Relaxed structures from a DFT study of the reaction H* + H* → H2(g) (recombinative desorption) at two bonded surface atoms (Al-H and N-H) on otherwise clean AlN(11-20)

They can include metastable forms and reference structures, such as a clean host or a free molecule. Learned potentials proposed many of the starting structures, and made any amorphous part.

A slab (Al40H18N40), relaxed in r2SCAN+rVV10 with the first 32 atoms held:
98
Lattice="10.7519 0 0 0 9.9456 0 0 0 22.5" pbc="T T F"
H 3.729 1.994 6
H 9.105 1.994 6
H 1.647 4.48 6
H 7.022 4.48 6
H 3.729 6.966 6
H 9.105 6.966 6
H 1.647 9.453 6
H 7.022 9.453 6
H 1.376 2.213 6.469
H 6.752 2.213 6.469
H 4 4.699 6.469
H 9.376 4.699 6.469
H 1.376 7.186 6.469
H 6.752 7.186 6.469
H 4 9.672 6.469
H 9.376 9.672 6.469
Al 0.896 0 7.3
Al 6.272 0 7.3
N 0.896 1.898 7.3
N 6.272 1.898 7.3
Al 4.48 2.486 7.3
Al 9.856 2.486 7.3
N 4.48 4.385 7.3
N 9.856 4.385 7.3
Al 0.896 4.973 7.3
Al 6.272 4.973 7.3
N 0.896 6.871 7.3
N 6.272 6.871 7.3
Al 4.48 7.459 7.3
Al 9.856 7.459 7.3
N 4.48 9.357 7.3
N 9.856 9.357 7.3
Al 3.559 0.022 8.843
Al 8.934 0.021 8.845
Al 1.814 2.51 8.845
Al 7.192 2.513 8.847
Al 3.565 4.994 8.849
Al 8.93 4.994 8.846
Al 1.813 7.481 8.847
Al 7.191 7.478 8.846
N 3.597 1.912 8.862
N 8.974 1.91 8.863
N 1.781 4.398 8.866
N 7.145 4.401 8.875
N 3.597 6.881 8.865
N 8.974 6.882 8.862
N 1.778 9.37 8.863
N 7.153 9.368 8.86
Al 0.88 0.019 10.392
Al 6.267 0.015 10.394
N 0.91 1.92 10.394
N 6.29 1.915 10.393
Al 4.5 2.498 10.384
Al 9.863 2.502 10.397
N 4.471 4.397 10.414
N 9.837 4.401 10.393
Al 0.878 4.991 10.393
Al 6.272 4.991 10.441
N 0.906 6.889 10.395
N 6.283 6.888 10.386
Al 4.496 7.479 10.39
Al 9.858 7.473 10.399
N 4.465 9.378 10.391
N 9.841 9.373 10.391
N 7.17 9.346 11.949
Al 3.565 0.012 11.982
Al 8.944 0 11.994
N 3.583 1.916 11.951
N 8.967 1.896 11.965
Al 1.798 2.499 11.993
Al 7.191 2.503 12
N 1.803 4.398 11.965
N 7.139 4.39 12.003
Al 3.573 5.006 11.955
Al 8.925 4.966 11.997
N 3.576 6.881 11.961
N 8.957 6.867 11.965
Al 7.164 7.444 11.998
Al 1.795 7.475 11.993
N 1.787 9.369 11.956
Al 0.737 0.11 13.322
Al 6.126 0.074 13.314
Al 4.655 2.519 13.307
Al 10.01 2.593 13.332
Al 0.72 5.094 13.298
Al 4.645 7.598 13.292
Al 10 7.564 13.33
N 6.277 1.84 13.462
N 0.903 1.879 13.489
N 4.48 4.346 13.509
N 9.864 4.358 13.465
N 0.895 6.856 13.487
N 6.238 6.86 13.465
N 9.857 9.334 13.483
N 4.463 9.362 13.478
Al 6.35 5.043 13.645
H 4.026 4.635 14.375
H 6.933 4.492 15.016

A slab (Al40H16N40), relaxed in r2SCAN+rVV10 with the first 32 atoms held:
96
Lattice="10.7519 0 0 0 9.9456 0 0 0 22.5" pbc="T T F"
H 3.729 1.994 6
H 9.105 1.994 6
H 1.647 4.48 6
H 7.022 4.48 6
H 3.729 6.966 6
H 9.105 6.966 6
H 1.647 9.453 6
H 7.022 9.453 6
H 1.376 2.213 6.469
H 6.752 2.213 6.469
H 4 4.699 6.469
H 9.376 4.699 6.469
H 1.376 7.186 6.469
H 6.752 7.186 6.469
H 4 9.672 6.469
H 9.376 9.672 6.469
Al 0.896 0 7.3
Al 6.272 0 7.3
N 0.896 1.898 7.3
N 6.272 1.898 7.3
Al 4.48 2.486 7.3
Al 9.856 2.486 7.3
N 4.48 4.385 7.3
N 9.856 4.385 7.3
Al 0.896 4.973 7.3
Al 6.272 4.973 7.3
N 0.896 6.871 7.3
N 6.272 6.871 7.3
Al 4.48 7.459 7.3
Al 9.856 7.459 7.3
N 4.48 9.357 7.3
N 9.856 9.357 7.3
Al 3.56 0.022 8.847
Al 8.936 0.022 8.847
Al 1.816 2.508 8.847
Al 7.192 2.508 8.847
Al 3.56 4.994 8.847
Al 8.936 4.994 8.847
Al 1.816 7.481 8.847
Al 7.192 7.481 8.847
N 3.599 1.911 8.864
N 8.975 1.911 8.864
N 1.777 4.397 8.864
N 7.153 4.397 8.864
N 3.599 6.883 8.864
N 8.975 6.883 8.864
N 1.777 9.37 8.864
N 7.153 9.37 8.864
Al 0.885 0.016 10.397
Al 6.261 0.016 10.397
N 0.911 1.916 10.396
N 6.287 1.916 10.396
Al 4.491 2.502 10.397
Al 9.867 2.502 10.397
N 4.465 4.402 10.396
N 9.841 4.402 10.396
Al 0.885 4.989 10.397
Al 6.261 4.989 10.397
N 0.911 6.889 10.396
N 6.287 6.889 10.396
Al 4.491 7.475 10.397
Al 9.867 7.475 10.397
N 4.465 9.375 10.396
N 9.841 9.375 10.396
Al 3.57 0.006 11.998
Al 8.946 0.006 11.998
N 3.587 1.902 11.964
N 8.963 1.902 11.964
Al 1.806 2.492 11.998
Al 7.182 2.492 11.998
N 1.789 4.389 11.964
N 7.165 4.389 11.964
Al 3.57 4.978 11.998
Al 8.946 4.978 11.998
N 3.587 6.875 11.964
N 8.963 6.875 11.964
Al 1.806 7.465 11.998
Al 7.182 7.465 11.998
N 1.789 9.361 11.964
N 7.165 9.361 11.964
Al 0.739 0.108 13.325
Al 6.115 0.108 13.325
Al 4.637 2.594 13.325
Al 10.013 2.594 13.325
Al 0.739 5.081 13.325
Al 6.115 5.081 13.325
Al 4.637 7.567 13.325
Al 10.013 7.567 13.325
N 0.896 1.876 13.488
N 6.272 1.876 13.488
N 4.48 4.362 13.488
N 9.856 4.362 13.488
N 0.896 6.849 13.488
N 6.272 6.849 13.488
N 4.48 9.335 13.488
N 9.856 9.335 13.488
